Relaxed point defects in MgGa2SnAs4 (I-42m)

Each is one defect in a periodic cell, named by the atoms that it adds and removes. Nearby atoms may have rearranged, and its site needn't be the most stable one. Unless it was free, the lattice is the bulk crystal's, which may come from another functional.

One interstitial As atom (As25Ga12Mg6Sn6, charge +2, atomic moments summing to 0.5 μB), loosely relaxed in r2SCAN+rVV10:
49
Lattice="2.9096 -8.7288 -5.8674 2.9096 8.7288 -5.8674 8.7288 -2.9096 5.8674" pbc="T T T"
Mg 5.804 -0.021 -11.676
Ga 8.704 -0.015 -8.749
Ga 5.89 2.815 -8.72
Ga 5.828 -2.841 -8.559
As 4.308 -4.336 -7.277
As 7.446 -1.547 -7.276
As 4.424 1.387 -7.345
Sn 5.833 -5.8 -5.78
Mg 8.937 -3.068 -5.776
Sn 5.836 -0.119 -5.828
Sn 11.59 -0.016 -5.841
As 7.196 1.513 -4.411
As 4.357 -7.318 -4.276
As 7.321 -4.332 -4.228
As 4.337 -1.5 -4.24
As 4.278 4.43 -4.191
As 13.195 -4.317 -4.132
As 10.172 -1.425 -4.136
Ga 8.503 0.089 -2.966
Ga 8.632 5.85 -2.989
Ga 5.826 -2.909 -2.893
Ga 3.041 0.043 -2.869
Ga 5.796 2.896 -2.947
Ga 8.698 -5.785 -2.81
Ga 11.678 -2.965 -2.812
Mg 11.375 0.237 -2.202
As 9.383 2.296 -1.967
As 1.45 -1.335 -1.562
As 7.392 4.226 -1.645
As 10.103 -10.309 -1.463
As 7.22 -7.264 -1.509
As 4.384 -4.386 -1.532
As 10.21 -4.38 -1.455
As 7.197 -1.358 -1.532
As 4.413 1.502 -1.493
Sn 8.795 -2.739 -0.06
Mg 5.86 -5.765 0.039
Sn 2.86 -2.906 -0.049
Mg 5.798 0.043 0.076
Mg 11.549 -5.861 0.166
As 11.119 0.515 0.486
Sn 9.232 2.384 0.607
As 7.297 -4.171 1.465
As 4.288 -1.423 1.548
As 10.185 -1.366 1.742
As 10.087 -7.328 1.751
As 7.191 1.375 1.771
Ga 8.678 -5.555 2.908
Ga 8.628 -0.023 3.178

One interstitial As atom (As25Ga12Mg6Sn6, charge -2, atomic moments summing to 0.6 μB), loosely relaxed in r2SCAN+rVV10:
49
Lattice="2.9096 -8.7288 -5.8674 2.9096 8.7288 -5.8674 8.7288 -2.9096 5.8674" pbc="T T T"
Ga 6.053 -2.806 -8.69
Ga 8.773 0.063 -8.651
Ga 5.84 2.891 -8.698
As 4.562 -4.279 -7.322
As 4.337 1.552 -7.278
As 7.444 -1.437 -7.2
Mg 8.962 -3.093 -5.885
Mg 2.936 -2.976 -5.83
Sn 5.78 -0.028 -5.807
Sn 11.663 -0.012 -5.79
Sn 5.784 5.79 -5.769
Sn 5.79 -5.932 -5.746
Mg 8.655 2.899 -5.704
Mg 14.317 -3.111 -5.636
As 7.356 -4.413 -4.282
As 10.233 -1.58 -4.254
As 4.286 -7.393 -4.185
As 4.321 -1.527 -4.217
As 7.286 1.322 -4.214
As 4.344 4.264 -4.198
As 12.971 -4.668 -4.037
Ga 5.876 -2.944 -2.899
Ga 8.83 -0.133 -2.932
Ga 8.804 -5.817 -2.843
Ga 11.813 -2.913 -2.849
Ga 2.811 -0.112 -2.826
Ga 11.626 2.827 -2.841
Ga 5.834 2.626 -2.73
As 6.756 4.931 -2.467
As 4.41 -4.372 -1.48
As 10.274 -4.353 -1.481
As 7.287 -1.475 -1.498
As 10.135 1.369 -1.535
As 10.488 -9.986 -1.421
As 7.299 -7.176 -1.419
As 1.325 -1.487 -1.43
As 4.282 1.221 -1.406
Sn 7.893 2.438 -0.704
As 8.649 4.855 -0.448
Sn 8.756 -2.95 0.064
Mg 11.543 0.044 0.106
Mg 5.84 -0.11 0.153
As 7.309 -4.417 1.64
As 10.225 -7.282 1.657
As 10.204 -1.474 1.661
As 7.266 1.379 1.684
As 4.37 -1.471 1.757
Ga 8.92 0.175 3.009
Ga 6.199 -2.834 3.13

One interstitial Mg atom (As24Ga12Mg7Sn6, charge +2), relaxed in r2SCAN+rVV10:
49
Lattice="2.9096 -8.7288 -5.8674 2.9096 8.7288 -5.8674 8.7288 -2.9096 5.8674" pbc="T T T"
Ga 5.941 -2.93 -8.797
As 4.406 -4.401 -7.383
As 7.308 -1.459 -7.411
As 4.369 1.491 -7.412
Mg 8.732 -2.925 -5.881
Sn 5.821 0.001 -5.86
Mg 8.718 2.909 -5.872
Sn 5.864 -5.891 -5.777
Mg 2.921 -2.897 -5.748
As 4.322 -7.307 -4.262
As 7.277 -4.311 -4.298
As 13.124 -4.342 -4.342
As 10.147 -1.457 -4.34
As 4.372 -1.444 -4.262
As 7.291 1.47 -4.307
As 4.37 4.333 -4.338
Ga 8.731 0.007 -2.961
Ga 5.824 2.906 -2.965
Ga 5.827 -8.742 -2.938
Ga 2.914 -5.796 -2.913
Ga 8.626 -5.8 -2.915
Mg 11.64 -5.82 -2.904
Ga 5.811 -2.904 -2.907
Ga 11.636 -2.786 -2.939
Ga 2.911 -0.007 -2.904
As 10.174 -10.218 -1.555
As 7.236 -7.268 -1.553
As 4.391 -4.376 -1.555
As 1.441 -1.447 -1.564
As 7.281 -1.433 -1.579
As 10.232 1.411 -1.61
As 4.38 1.465 -1.573
As 7.225 4.406 -1.613
As 10.156 -4.311 -1.522
Sn 8.729 2.911 -0.167
Mg 5.784 -0.035 -0.061
Sn 8.729 -8.717 -0.009
Sn 2.925 -2.9 -0.011
Mg 0.045 0.03 -0.044
Mg 11.635 0.005 -0.012
Sn 8.662 -2.855 0.079
As 7.243 1.429 1.521
As 10.19 -7.277 1.578
As 7.243 -4.402 1.579
As 4.384 -1.427 1.56
As 10.237 -1.444 1.568
Ga 8.749 -5.813 2.922
Ga 5.813 -2.904 2.909
Ga 8.741 -0.102 2.947

One interstitial Ga atom (As24Ga13Mg6Sn6, charge +3), relaxed in r2SCAN+rVV10:
49
Lattice="2.9096 -8.7288 -5.8674 2.9096 8.7288 -5.8674 8.7288 -2.9096 5.8674" pbc="T T T"
Ga 5.844 -2.922 -8.846
Ga 8.533 -0.076 -8.848
Ga 5.834 2.867 -8.824
As 4.368 1.467 -7.454
As 4.44 -4.306 -7.375
As 7.249 -1.523 -7.407
Sn 5.882 -5.836 -5.872
Mg 8.733 -2.928 -5.886
Sn 5.804 -0.007 -5.884
Mg 2.962 2.911 -5.886
Mg 2.948 -2.918 -5.849
Sn 11.628 -0.039 -5.705
As 4.319 -7.299 -4.387
As 7.33 1.434 -4.354
As 13.067 -4.392 -4.309
As 7.302 -4.337 -4.3
As 4.372 -1.473 -4.302
As 10.123 -1.537 -4.266
As 4.401 4.359 -4.324
Ga 8.731 -8.759 -3.102
Ga 5.846 -2.881 -2.955
Ga 5.849 2.85 -3.011
Ga 8.689 5.601 -2.983
Ga 8.805 -5.622 -2.891
Ga 11.657 -2.905 -2.925
Ga 2.96 -0.01 -2.948
Ga 8.718 -0.012 -2.938
As 10.139 -10.164 -1.634
As 7.336 -7.352 -1.646
As 4.435 -4.416 -1.648
As 1.424 -1.424 -1.64
As 7.277 -1.445 -1.556
As 4.408 1.441 -1.588
As 10.247 1.386 -1.613
As 7.199 4.312 -1.567
As 10.27 -4.322 -1.474
Sn 2.85 -3.004 -0.192
Mg 5.846 0.014 -0.076
Sn 8.808 2.91 -0.139
Mg 5.812 -5.833 -0.045
Sn 8.756 -2.856 0.021
Mg 11.618 5.738 -0.026
As 7.305 -4.433 1.494
As 10.249 -7.265 1.571
As 4.289 -1.556 1.568
As 10.271 -1.434 1.566
As 7.385 1.531 1.665
Ga 8.746 -5.852 2.892
Ga 8.953 0.033 2.971

One interstitial Ga atom (As24Ga13Mg6Sn6, charge +1), loosely relaxed in r2SCAN+rVV10:
49
Lattice="2.9096 -8.7288 -5.8674 2.9096 8.7288 -5.8674 8.7288 -2.9096 5.8674" pbc="T T T"
Ga 5.938 -2.789 -8.685
As 4.433 1.423 -7.498
As 4.37 -4.363 -7.4
As 7.403 -1.381 -7.37
Mg 2.986 2.806 -6.013
Sn 5.857 -5.842 -5.865
Mg 8.729 -2.896 -5.807
Sn 5.841 0.01 -5.849
Sn 11.612 0.014 -5.835
Mg 2.932 8.695 -5.835
As 4.361 -7.284 -4.308
As 7.306 -4.369 -4.287
As 13.082 -4.362 -4.301
As 4.367 -1.491 -4.32
As 10.17 -1.455 -4.265
As 7.297 1.486 -4.292
As 4.336 4.377 -4.346
Ga 2.945 -5.793 -2.957
Ga 5.774 2.885 -2.978
Ga 5.878 -8.666 -2.948
Ga 8.753 -5.811 -2.907
Ga 5.83 -2.922 -2.946
Ga 11.642 -2.907 -2.935
Ga 2.931 -0.037 -2.944
Ga 8.707 -0.001 -2.924
As 7.108 4.456 -1.659
As 4.393 -4.373 -1.565
As 10.221 -4.365 -1.554
As 1.431 -1.426 -1.58
As 7.245 -1.446 -1.571
As 4.382 1.423 -1.586
As 10.157 1.469 -1.566
As 10.1 -10.304 -1.469
As 7.283 -7.223 -1.542
Sn 8.584 3.015 -0.114
Mg 5.813 -5.811 0
Mg 11.63 -5.82 -0.001
Sn 2.927 -2.876 -0.034
Sn 8.703 -2.921 -0.018
Mg 5.841 0.016 -0.028
As 4.387 -1.393 1.535
Ga 10.233 1.39 1.52
As 10.2 -7.255 1.574
As 7.242 -4.377 1.571
As 10.201 -1.473 1.564
As 7.268 1.415 1.596
Ga 8.727 -5.813 2.93
Ga 5.768 -2.907 2.887
Ga 8.635 -0.156 3.069

One interstitial Ga atom (As24Ga13Mg6Sn6, charge +2, atomic moments summing to 0.6 μB), relaxed in r2SCAN+rVV10:
49
Lattice="2.9096 -8.7288 -5.8674 2.9096 8.7288 -5.8674 8.7288 -2.9096 5.8674" pbc="T T T"
Ga 8.589 -0.04 -8.857
Ga 5.841 -2.928 -8.835
As 4.406 -4.325 -7.407
As 7.274 -1.509 -7.433
As 4.375 1.465 -7.445
Sn 5.745 5.701 -5.992
Sn 5.875 -5.821 -5.883
Mg 2.94 -2.928 -5.863
Mg 8.752 -2.918 -5.9
Sn 5.813 -0.021 -5.886
Mg 8.701 2.893 -5.879
Mg 2.95 8.673 -5.876
Sn 11.645 -0.031 -5.72
As 4.334 -7.264 -4.368
As 7.305 -4.321 -4.319
As 13.129 -4.346 -4.302
As 4.364 -1.485 -4.308
As 10.14 -1.525 -4.266
As 7.307 1.431 -4.333
As 4.346 4.306 -4.314
Ga 8.734 -8.76 -3.034
Ga 5.841 -2.893 -2.956
Ga 5.833 2.856 -2.986
Ga 8.702 5.651 -3.004
Ga 2.928 -5.844 -2.943
Ga 8.794 -5.667 -2.932
Ga 11.672 -2.906 -2.928
Ga 2.947 -0.025 -2.944
Ga 8.724 -0.007 -2.933
As 10.184 -10.214 -1.596
As 7.302 -7.296 -1.597
As 4.429 -4.411 -1.617
As 7.278 -1.453 -1.567
As 1.437 -1.448 -1.613
As 4.397 1.429 -1.585
As 10.235 1.41 -1.6
As 7.223 4.334 -1.589
As 10.266 -4.348 -1.515
Mg 5.846 0.004 -0.074
Sn 8.826 2.96 -0.101
Sn 8.746 -2.896 -0.002
Mg 11.651 -0.027 -0.029
As 7.298 -4.44 1.502
As 4.316 -1.513 1.503
As 10.247 -7.259 1.581
As 10.251 -1.472 1.553
As 7.346 1.501 1.566
Ga 8.744 -5.845 2.904
Ga 8.897 0.014 2.928

One interstitial Sn atom (As24Ga12Mg6Sn7, charge +4), relaxed in r2SCAN+rVV10:
49
Lattice="2.9096 -8.7288 -5.8674 2.9096 8.7288 -5.8674 8.7288 -2.9096 5.8674" pbc="T T T"
Ga 5.832 -2.89 -8.796
Ga 8.722 -0.047 -8.824
Ga 5.856 2.855 -8.773
As 4.415 -4.351 -7.425
As 7.271 -1.456 -7.441
As 4.325 1.471 -7.447
Mg 2.929 -8.675 -5.853
Mg 2.925 -2.999 -5.876
Mg 8.678 -2.859 -5.875
Sn 5.806 0.015 -5.917
Mg 8.736 2.862 -5.892
Mg 3.04 2.951 -5.879
Sn 5.815 -5.832 -5.839
As 4.304 -1.438 -4.368
As 4.38 -7.307 -4.279
As 7.245 -4.281 -4.299
As 13.166 -4.279 -4.258
As 10.196 -1.498 -4.339
As 7.241 1.483 -4.34
As 4.345 4.397 -4.289
Ga 8.727 -0.005 -3.141
Ga 5.582 -3.007 -3.041
Ga 5.844 2.966 -2.983
Ga 11.647 -2.889 -2.941
Ga 8.516 -5.721 -2.815
Ga 3.091 -0.065 -2.797
As 7.233 -7.324 -1.57
As 10.283 -4.496 -1.638
As 7.322 -1.563 -1.605
As 4.433 1.528 -1.574
As 10.117 1.551 -1.601
As 7.183 4.486 -1.612
As 10.186 -10.218 -1.547
As 4.353 -4.407 -1.514
As 1.471 -1.377 -1.526
Sn 8.739 -8.729 -0.004
Sn 8.75 -3.214 0.001
Sn 2.918 -2.901 0.014
Mg 5.681 -0.03 -0.025
Sn 8.714 0 -0.016
Sn 8.703 3.203 -0.002
As 10.256 -7.331 1.573
As 4.395 -1.466 1.581
As 10.157 -1.508 1.565
As 7.292 1.512 1.575
As 7.218 -4.508 1.653
Ga 8.971 -5.75 2.845
Ga 5.836 -2.9 2.936
Ga 8.732 0.008 3.103

One interstitial Sn atom (As24Ga12Mg6Sn7, charge +2), relaxed in r2SCAN+rVV10:
49
Lattice="2.9096 -8.7288 -5.8674 2.9096 8.7288 -5.8674 8.7288 -2.9096 5.8674" pbc="T T T"
Ga 6.008 -2.732 -8.622
As 4.479 1.38 -7.536
As 4.375 -4.366 -7.37
As 7.463 -1.332 -7.335
Mg 3.04 2.748 -6.073
Sn 5.877 -5.863 -5.864
Mg 8.729 -2.89 -5.772
Sn 5.857 0.012 -5.832
Sn 11.595 0.024 -5.815
Mg 2.947 8.682 -5.823
As 4.364 4.402 -4.36
As 4.363 -7.279 -4.314
As 7.307 -4.38 -4.286
As 13.068 -4.369 -4.308
As 4.378 -1.5 -4.325
As 7.314 1.488 -4.285
As 10.175 -1.453 -4.243
Ga 5.898 -8.634 -2.961
Ga 2.959 -5.785 -2.963
Ga 5.76 2.858 -2.996
Ga 8.758 -5.799 -2.895
Ga 5.831 -2.935 -2.949
Ga 11.631 -2.918 -2.924
Ga 2.959 -0.051 -2.94
Ga 8.697 -0.02 -2.911
As 7.027 4.515 -1.727
As 4.399 -4.378 -1.566
As 7.235 -1.457 -1.574
As 1.431 -1.413 -1.591
As 4.391 1.415 -1.593
As 10.131 1.491 -1.562
As 7.295 -7.212 -1.54
As 10.226 -4.37 -1.544
As 10.044 -10.357 -1.416
Sn 8.485 3.094 -0.195
Sn 2.945 -2.85 -0.068
Mg 5.817 -5.81 -0.003
Mg 11.618 -5.818 0.015
Sn 8.687 -2.934 -0.032
Mg 5.849 0.01 -0.04
As 4.385 -1.377 1.522
Sn 10.208 1.406 1.5
As 10.196 -7.258 1.587
As 7.242 -4.383 1.572
As 10.187 -1.504 1.576
As 7.256 1.412 1.599
Ga 8.735 -5.803 2.932
Ga 5.76 -2.904 2.852
Ga 8.577 -0.231 3.143

One interstitial Sn atom (As24Ga12Mg6Sn7, charge +3, atomic moments summing to 0.6 μB), relaxed in r2SCAN+rVV10:
49
Lattice="2.9096 -8.7288 -5.8674 2.9096 8.7288 -5.8674 8.7288 -2.9096 5.8674" pbc="T T T"
Ga 5.827 -2.895 -8.793
Ga 8.724 -0.027 -8.812
Ga 5.837 2.863 -8.786
As 4.393 -4.341 -7.418
As 7.275 -1.459 -7.438
As 4.332 1.468 -7.44
Mg 2.933 -8.698 -5.861
Sn 5.813 -5.839 -5.856
Mg 2.915 -2.964 -5.874
Mg 8.688 -2.869 -5.873
Sn 5.807 0.004 -5.9
Mg 3.031 2.945 -5.874
Mg 8.734 2.877 -5.887
Sn 5.828 5.812 -5.854
As 4.369 -7.305 -4.287
As 7.261 -4.314 -4.316
As 13.155 -4.287 -4.26
As 4.327 -1.465 -4.343
As 10.191 -1.492 -4.331
As 7.247 1.49 -4.336
As 4.348 4.384 -4.28
Ga 8.727 0.009 -3.112
Ga 5.649 -3.019 -3.026
Ga 5.836 2.95 -2.963
Ga 11.642 -2.89 -2.934
Ga 8.565 -5.74 -2.848
Ga 3.059 -0.068 -2.827
As 7.236 -7.302 -1.56
As 10.257 -4.458 -1.618
As 7.265 -1.556 -1.636
As 4.426 1.501 -1.573
As 10.184 1.566 -1.618
As 7.2 4.473 -1.607
As 10.194 -10.218 -1.547
As 4.353 -4.417 -1.531
As 1.477 -1.402 -1.53
Sn 8.737 -8.726 -0.006
Sn 8.739 -3.152 -0.005
Mg 5.692 -0.039 -0.027
Sn 8.725 0.002 -0.013
Sn 8.707 3.162 -0.001
As 10.244 -7.31 1.565
As 7.225 -4.465 1.622
As 4.381 -1.46 1.582
As 10.214 -1.524 1.603
As 7.229 1.523 1.587
Ga 8.918 -5.748 2.85
Ga 5.835 -2.893 2.93
Ga 8.732 0.01 3.075

One interstitial Sn atom (As24Ga12Mg6Sn7, charge +1, atomic moments summing to 0.6 μB), relaxed in r2SCAN+rVV10:
49
Lattice="2.9096 -8.7288 -5.8674 2.9096 8.7288 -5.8674 8.7288 -2.9096 5.8674" pbc="T T T"
Ga 6.015 -2.758 -8.63
As 4.416 1.449 -7.492
As 4.376 -4.419 -7.352
As 7.443 -1.33 -7.321
Sn 5.896 -5.894 -5.858
Mg 8.733 2.906 -5.859
Mg 2.912 -2.946 -5.843
Mg 8.755 -2.903 -5.806
Sn 5.83 0.037 -5.85
Sn 11.631 -0.021 -5.801
Mg 2.991 8.594 -5.761
As 4.303 4.438 -4.428
As 4.373 -7.29 -4.287
As 7.371 -4.427 -4.296
As 13.043 -4.403 -4.279
As 4.414 -1.526 -4.332
As 7.285 1.494 -4.293
As 10.162 -1.458 -4.234
Ga 5.712 2.923 -3.073
Ga 5.889 -2.959 -2.975
Ga 2.985 -0.074 -2.958
Ga 5.912 -8.648 -2.942
Ga 8.793 -5.853 -2.868
Ga 2.963 -5.787 -2.941
Ga 11.64 -2.912 -2.915
Ga 8.699 0.011 -2.914
As 6.965 4.663 -1.924
As 4.438 -4.376 -1.575
As 7.275 -1.478 -1.58
As 1.477 -1.429 -1.582
As 4.419 1.43 -1.627
As 10.031 1.599 -1.556
As 7.312 -7.241 -1.502
As 10.254 -4.393 -1.537
As 10.058 -10.478 -1.338
Mg 11.645 -0.051 -0.206
Sn 8.263 3.205 -0.228
Mg 5.926 0.066 -0.097
Sn 8.732 -2.948 -0.024
Sn 3.004 -2.846 -0.042
As 4.439 -1.272 1.469
Sn 10.03 1.498 1.525
As 10.195 -7.263 1.61
As 7.26 -4.377 1.556
As 10.219 -1.518 1.583
As 7.28 1.275 1.725
Ga 5.789 -2.842 2.779
Ga 8.725 -5.794 2.957
Ga 8.592 -0.369 3.202

As in place of one Mg atom (As25Ga12Mg5Sn6, charge +3), relaxed in r2SCAN+rVV10:
48
Lattice="2.9096 -8.7288 -5.8674 2.9096 8.7288 -5.8674 8.7288 -2.9096 5.8674" pbc="T T T"
As 5.823 0.004 -11.721
Ga 5.924 -2.883 -8.809
Ga 8.744 -0.088 -8.781
Ga 5.721 2.929 -8.8
As 4.349 -4.264 -7.466
As 7.284 -1.463 -7.38
As 4.337 1.474 -7.427
Sn 5.845 -5.771 -5.985
Mg 2.916 2.919 -5.872
Mg 8.677 -2.972 -5.843
Sn 5.775 0.005 -5.838
Sn 11.573 0.021 -5.784
Sn 5.868 5.782 -5.778
As 4.342 -7.292 -4.369
As 13.125 -4.322 -4.361
As 7.217 -4.404 -4.265
As 4.301 -1.479 -4.266
As 10.101 -1.492 -4.306
As 7.295 1.471 -4.328
As 4.353 4.324 -4.289
Ga 5.85 2.888 -2.959
Ga 8.745 -5.815 -2.948
Ga 5.803 -2.889 -2.926
Ga 11.608 -2.82 -2.933
Ga 8.674 -0.014 -2.946
Ga 2.934 0.086 -2.933
Ga 11.532 2.911 -2.938
Ga 8.742 5.713 -2.923
As 7.285 -7.284 -1.614
As 4.344 -4.37 -1.602
As 10.219 -4.38 -1.607
As 7.237 -1.442 -1.558
As 4.428 1.438 -1.556
As 10.195 1.385 -1.588
As 10.239 -10.209 -1.499
As 1.422 -1.404 -1.49
As 7.229 4.367 -1.55
Mg 5.805 -5.843 -0.061
Sn 8.726 2.864 -0.084
Mg 11.623 -5.789 -0.01
Sn 8.748 -2.901 -0.039
Mg 5.862 0.016 0.021
As 7.254 -4.388 1.511
As 10.177 -7.199 1.575
As 4.452 -1.443 1.608
As 10.213 -1.442 1.55
As 7.306 1.451 1.6
Ga 8.837 0.021 2.915

As in place of one Mg atom (As25Ga12Mg5Sn6, charge +1), relaxed in r2SCAN+rVV10:
48
Lattice="2.9096 -8.7288 -5.8674 2.9096 8.7288 -5.8674 8.7288 -2.9096 5.8674" pbc="T T T"
Ga 5.876 -2.915 -8.773
Ga 8.73 -0.074 -8.815
Ga 5.744 2.9 -8.805
As 4.347 -4.327 -7.442
As 7.3 -1.474 -7.403
As 4.331 1.474 -7.401
Sn 5.801 -5.84 -5.925
Mg 8.71 -2.943 -5.852
Sn 5.815 -0.002 -5.855
Sn 11.562 0.039 -5.85
Mg 8.726 2.901 -5.873
Sn 5.873 5.769 -5.855
As 4.332 -7.31 -4.297
As 7.249 -4.387 -4.315
As 4.339 -1.484 -4.302
As 10.133 -1.475 -4.295
As 7.292 1.475 -4.298
As 4.358 4.347 -4.298
As 13.099 -4.343 -4.228
Ga 8.719 -5.82 -2.952
Ga 2.948 0.036 -2.955
Ga 5.815 -2.922 -2.948
Ga 11.605 -2.862 -2.9
Ga 8.711 0.005 -2.921
Ga 5.84 2.922 -2.936
As 10.166 -10.092 -1.573
As 7.215 -7.243 -1.615
As 4.388 -4.43 -1.608
As 10.187 -4.394 -1.574
As 1.539 -1.467 -1.57
As 7.245 -1.452 -1.567
As 4.411 1.439 -1.568
As 10.21 1.443 -1.559
As 7.262 4.406 -1.563
Mg 11.628 -5.818 -0.01
Sn 8.727 -2.914 -0.012
Mg 5.848 0.009 -0.006
Mg 11.628 0.01 0.016
Sn 8.744 2.935 -0.026
As 11.614 5.8 -0.02
As 4.413 -1.442 1.549
As 10.174 -7.248 1.557
As 7.261 -4.378 1.567
As 10.195 -1.446 1.568
As 7.275 1.469 1.554
Ga 8.719 -5.807 2.937
Ga 5.835 -2.918 2.935
Ga 8.763 0.037 2.9

Mg in place of one As atom (As23Ga12Mg7Sn6, charge +1), relaxed in r2SCAN+rVV10:
48
Lattice="2.9096 -8.7288 -5.8674 2.9096 8.7288 -5.8674 8.7288 -2.9096 5.8674" pbc="T T T"
Ga 5.802 -2.86 -8.906
Ga 8.628 -0.211 -8.774
Ga 5.473 2.999 -8.575
As 4.313 -4.301 -7.639
As 7.25 -1.612 -7.356
As 4.23 1.353 -7.367
Sn 5.438 -6.132 -6.228
Sn 5.821 -0.051 -5.854
Mg 8.639 -3.103 -5.795
Sn 11.609 -0.082 -5.817
Mg 3.367 -8.323 -5.597
As 7.017 -4.637 -4.422
As 13.245 -4.169 -4.406
As 4.281 -1.546 -4.396
As 10.083 -1.542 -4.296
As 7.306 1.456 -4.343
As 4.378 4.379 -4.338
Mg 5.289 -6.339 -3.305
Ga 8.688 -5.904 -3.033
Ga 5.772 -2.959 -3.045
Ga 11.595 -2.995 -2.998
Ga 2.936 -0.022 -3.016
Ga 5.87 2.945 -2.999
Ga 8.693 -0.018 -2.938
As 4.406 1.456 -1.717
As 7.267 -7.374 -1.606
As 10.122 -4.461 -1.638
As 4.341 -4.411 -1.57
As 7.193 -1.505 -1.628
As 10.21 1.431 -1.584
As 7.27 4.401 -1.571
As 10.319 -10.19 -1.465
As 1.477 -1.334 -1.494
Mg 11.613 -5.907 -0.122
Sn 8.713 -2.93 -0.063
Mg 5.786 0.031 -0.112
Mg 5.889 -5.857 0.002
Sn 2.935 -2.85 0.035
Mg 11.6 0.02 0.042
Sn 8.822 2.99 -0.04
As 7.27 1.468 1.423
As 10.152 -1.47 1.532
As 10.159 -7.231 1.571
As 7.265 -4.362 1.577
As 4.46 -1.409 1.587
Ga 8.656 0.02 2.844
Ga 8.73 -5.738 3.012
Ga 5.896 -2.888 3.018

Mg in place of one As atom (As23Ga12Mg7Sn6, charge +3), relaxed in r2SCAN+rVV10:
48
Lattice="2.9096 -8.7288 -5.8674 2.9096 8.7288 -5.8674 8.7288 -2.9096 5.8674" pbc="T T T"
Ga 5.783 -2.949 -8.855
Ga 9.066 -0.503 -8.51
Ga 5.374 3.246 -8.539
As 4.316 -4.369 -7.492
As 4.346 1.392 -7.473
As 7.227 -1.535 -7.406
Sn 5.497 -6.136 -5.995
Mg 3.124 -8.52 -5.795
Mg 8.648 -3.034 -5.83
Sn 11.629 -0.119 -5.773
Sn 5.861 0.043 -5.825
Mg 8.723 2.912 -5.807
Sn 5.754 5.861 -5.797
As 7.101 -4.551 -4.38
As 4.318 -1.476 -4.4
As 13.214 -4.249 -4.333
As 10.068 -1.52 -4.273
As 7.289 1.506 -4.253
As 4.343 4.322 -4.303
Mg 5.444 -6.197 -3.107
Ga 5.824 -2.857 -3.053
Ga 8.767 -5.848 -3.031
Ga 11.589 -2.972 -2.992
Ga 2.946 0.003 -3.003
Ga 8.718 0.026 -2.904
Ga 5.825 2.963 -2.899
Ga 11.586 3.012 -2.878
As 7.292 -7.317 -1.577
As 10.153 -4.413 -1.604
As 4.354 -4.316 -1.591
As 7.239 -1.467 -1.611
As 1.485 -1.37 -1.552
As 4.364 1.441 -1.621
As 10.224 1.456 -1.566
As 10.266 -10.156 -1.534
As 7.281 4.419 -1.546
Mg 11.641 -5.834 -0.099
Mg 5.858 0.064 -0.107
Sn 8.736 -2.892 -0.046
Mg 11.633 -0.017 -0.022
Sn 8.809 2.977 -0.025
As 10.092 -7.132 1.505
As 7.275 -4.345 1.54
As 4.538 -1.489 1.492
As 10.193 -1.449 1.535
As 7.3 1.466 1.469
Ga 8.714 0.032 2.855
Ga 5.914 -2.936 2.996

Mg in place of one As atom (As23Ga12Mg7Sn6, charge +5), relaxed in r2SCAN+rVV10:
48
Lattice="2.9096 -8.7288 -5.8674 2.9096 8.7288 -5.8674 8.7288 -2.9096 5.8674" pbc="T T T"
Mg 6.253 0.402 -9.143
Ga 5.954 -2.979 -8.784
Ga 9.246 -0.323 -8.524
Ga 5.523 3.42 -8.547
As 4.858 -4.939 -7.515
As 4.439 1.474 -7.52
As 7.313 -1.364 -7.417
Mg 3.14 -2.993 -6.038
Sn 11.641 -0.05 -5.866
Mg 8.678 2.871 -5.861
Mg 2.948 2.981 -5.918
Mg 8.647 -3.014 -5.81
Sn 5.851 0.108 -5.715
Sn 5.431 -6.286 -5.121
As 4.435 4.401 -4.368
As 7.151 -4.471 -4.287
As 4.336 -1.457 -4.346
As 10.104 -1.46 -4.325
As 13.172 -4.347 -4.187
As 7.286 1.562 -4.163
Ga 2.845 0.085 -3.071
Ga 8.785 -5.771 -2.989
Ga 11.538 -2.884 -2.963
Ga 5.86 -2.836 -2.983
Ga 8.773 0.051 -2.907
Ga 5.873 3.097 -2.88
As 1.536 -1.431 -1.675
As 3.815 1.985 -1.675
As 10.231 -10.101 -1.647
As 10.253 -4.412 -1.578
As 4.459 -4.292 -1.55
As 7.243 -1.358 -1.616
As 10.313 1.506 -1.648
As 7.337 4.549 -1.555
As 7.338 -7.199 -1.541
Mg 11.352 5.503 -0.412
Sn 8.686 -2.922 -0.116
Mg 5.855 0.273 -0.138
Sn 8.813 2.961 -0.115
Sn 2.955 -2.823 -0.034
As 10.22 -7.163 1.379
As 10.189 -1.46 1.35
As 4.54 -1.367 1.393
As 7.261 -4.372 1.47
As 7.374 1.537 1.522
Ga 8.771 -5.732 2.812
Ga 5.93 -2.86 2.842
Ga 8.809 -0.054 2.773

Mg in place of one As atom (As23Ga12Mg7Sn6, charge -1), loosely relaxed in r2SCAN+rVV10:
48
Lattice="2.9096 -8.7288 -5.8674 2.9096 8.7288 -5.8674 8.7288 -2.9096 5.8674" pbc="T T T"
Ga 8.525 -0.231 -9.08
Ga 5.612 2.672 -9.043
Ga 5.813 -2.843 -8.863
As 4.313 -4.295 -7.606
As 7.286 -1.576 -7.371
As 4.215 1.446 -7.374
Sn 5.491 -6.127 -6.234
Sn 5.784 -0.028 -5.912
Mg 8.622 -3.077 -5.798
Sn 11.561 -0.018 -5.837
Mg 3.491 -8.178 -5.283
As 7.029 -4.619 -4.405
As 13.25 -4.151 -4.369
As 4.291 -1.539 -4.387
As 7.316 1.46 -4.382
As 10.09 -1.541 -4.292
As 4.39 4.407 -4.332
Mg 5.263 -6.389 -3.388
Ga 8.653 -5.909 -2.991
Ga 5.739 -2.989 -2.997
Ga 2.921 -0.043 -2.979
Ga 5.896 2.953 -3.02
Ga 11.616 -2.963 -2.934
Ga 8.696 -0.01 -2.945
As 7.179 -7.409 -1.68
As 4.247 -4.458 -1.657
As 4.444 1.457 -1.731
As 10.119 -4.458 -1.621
As 7.199 -1.498 -1.62
As 10.201 1.449 -1.557
As 7.281 4.404 -1.549
As 10.344 -10.199 -1.369
As 1.446 -1.276 -1.401
Mg 11.575 -5.927 -0.068
Mg 5.856 -5.808 -0.077
Mg 5.783 0.017 -0.082
Sn 2.994 -2.877 -0.004
Sn 8.71 -2.928 -0.036
Sn 8.817 2.996 0.008
Mg 11.602 0.028 0.067
As 7.259 1.465 1.467
As 10.09 -7.221 1.599
As 7.263 -4.388 1.581
As 4.528 -1.487 1.6
As 10.145 -1.459 1.569
Ga 8.635 0.004 2.908
Ga 8.749 -5.725 3.027
Ga 5.944 -2.895 3.04
